Relaxed structures: Fm-3m Ar(110) on P42/nmc HfO2(100)

1 cell of Ar(110) on 1 of HfO2(100), with [1-10] along [010]; the film is strained by −0.5% and −2.6% in the plane and +1.7% along its normal. The learned potential PET-MAD placed the film on the substrate, for up to three pairs of terminations. DFT then relaxed up to 6 Å on each side of the interface, with the rest of the substrate held and the rest of the film rigid, and the same atoms of each slab alone.

The interface (Ar10Hf11O22), relaxed in r2SCAN+rVV10:
43
Lattice="3.5642 0 0 0 5.1523 0 0 0 51.84" pbc="T T F"
O 1.782 0.911 6.74
O 1.781 3.343 6.805
Hf 3.564 2.046 7.08
Hf 1.782 4.676 8.344
O 0.001 0.693 8.592
O 3.563 3.313 8.639
O 1.78 4.135 10.405
O 1.782 1.568 10.561
Hf 0.002 2.522 10.571
Hf 1.782 0 12.244
O 0 1.038 12.244
O 0 3.615 12.244
O 1.782 1.538 14.026
Hf 0 2.576 14.026
O 1.782 4.114 14.026
Hf 1.782 0 15.809
O 0 1.038 15.809
O 0 3.615 15.809
O 1.782 1.538 17.591
Hf 0 2.576 17.591
O 1.782 4.114 17.591
Hf 1.782 0 19.373
O 0 1.038 19.373
O 0 3.615 19.373
O 1.782 1.564 21.058
Hf 0 2.522 21.052
O 1.782 4.13 21.207
O 0.001 0.717 23.006
O 0 3.337 22.977
Hf 1.783 4.694 23.257
Hf 0 2.062 24.526
O 1.782 3.36 24.8
O 1.783 0.92 24.858
Ar 0.001 2.22 27.526
Ar 1.802 4.791 29.188
Ar 1.512 2.212 31.625
Ar 3.322 4.789 33.487
Ar 1.54 2.212 35.349
Ar 3.322 4.789 37.21
Ar 1.54 2.212 39.072
Ar 3.311 4.789 41.083
Ar 1.532 2.202 43.021
Ar 3.304 4.787 44.996

The strained slab of Fm-3m Ar(110) alone (Ar10), relaxed in r2SCAN+rVV10:
10
Lattice="3.5642 0 0 0 5.1523 0 0 0 30.72" pbc="T T F"
Ar 1.542 2.197 6.657
Ar 3.323 4.786 8.608
Ar 1.565 2.213 10.558
Ar 3.352 4.789 12.554
Ar 1.57 2.212 14.416
Ar 3.352 4.789 16.278
Ar 1.57 2.212 18.139
Ar 3.341 4.79 20.15
Ar 1.562 2.203 22.088
Ar 3.334 4.787 24.063
